Relaxed crystal structures

MoSi2N4 (R3m), relaxed in r2SCAN:
{"group": "R3m", "cell": {"a": 2.894, "c": 30.608}, "sites": [["Mo", "3a", 0, 0, 0], ["N", "3a", 0, 0, 0.7073], ["N", "3a", 0, 0, 0.626], ["Si", "3a", 0, 0, 0.764], ["Si", "3a", 0, 0, 0.5693], ["N", "3a", 0, 0, 0.4469], ["N", "3a", 0, 0, 0.2199]]}

Mo2Si2N5 (R3m), relaxed in r2SCAN:
{"group": "R3m", "cell": {"a": 2.898, "c": 38.903}, "sites": [["Mo", "3a", 0, 0, 0.0358], ["Mo", "3a", 0, 0, 0.964], ["N", "3a", 0, 0, 0.6666], ["N", "3a", 0, 0, 0.7341], ["N", "3a", 0, 0, 0.599], ["Si", "3a", 0, 0, 0.7787], ["Si", "3a", 0, 0, 0.5544], ["N", "3a", 0, 0, 0.4581], ["N", "3a", 0, 0, 0.2084]]}

UMo2N6 (Amm2), relaxed in r2SCAN:
{"group": "Amm2", "cell": {"a": 8, "b": 5.462, "c": 5.521}, "sites": [["U", "2a", 0, 0, 0.02], ["Mo", "4c", 0.2703, 0, 0.4571], ["N", "2a", 0, 0, 0.3865], ["N", "2b", 0.5, 0, 0.4315], ["N", "8f", 0.2141, 0.2399, 0.1554]]}

Be2MoSi2N5 (P3m1), relaxed in r2SCAN:
{"group": "P3m1", "cell": {"a": 2.892, "c": 12.917}, "sites": [["Mo", "1a", 0, 0, 0], ["N", "1b", "1/3", "2/3", 0.9044], ["Si", "1b", "1/3", "2/3", 0.77], ["N", "1c", "2/3", "1/3", 0.7317], ["N", "1b", "1/3", "2/3", 0.1332], ["Be", "1c", "2/3", "1/3", 0.1637], ["Be", "1b", "1/3", "2/3", 0.2731], ["N", "1c", "2/3", "1/3", 0.304], ["Si", "1c", "2/3", "1/3", 0.4396], ["N", "1a", 0, 0, 0.4788]]}

Be2NbSi2N5 (P3m1), relaxed in r2SCAN:
{"group": "P3m1", "cell": {"a": 2.923, "c": 12.669}, "sites": [["Nb", "1a", 0, 0, 0], ["N", "1b", "1/3", "2/3", 0.8996], ["Si", "1b", "1/3", "2/3", 0.7633], ["N", "1c", "2/3", "1/3", 0.7235], ["N", "1b", "1/3", "2/3", 0.1256], ["Be", "1c", "2/3", "1/3", 0.1589], ["Be", "1b", "1/3", "2/3", 0.2677], ["N", "1c", "2/3", "1/3", 0.2983], ["Si", "1c", "2/3", "1/3", 0.4374], ["N", "1a", 0, 0, 0.4749]]}

NbMoSi2N5 (R3m), relaxed in r2SCAN:
{"group": "R3m", "cell": {"a": 2.914, "c": 38.764}, "sites": [["Nb", "3a", 0, 0, 0.0376], ["Mo", "3a", 0, 0, 0.9638], ["N", "3a", 0, 0, 0.6649], ["N", "3a", 0, 0, 0.7371], ["N", "3a", 0, 0, 0.5987], ["Si", "3a", 0, 0, 0.7816], ["Si", "3a", 0, 0, 0.5535], ["N", "3a", 0, 0, 0.4615], ["N", "3a", 0, 0, 0.2084]]}
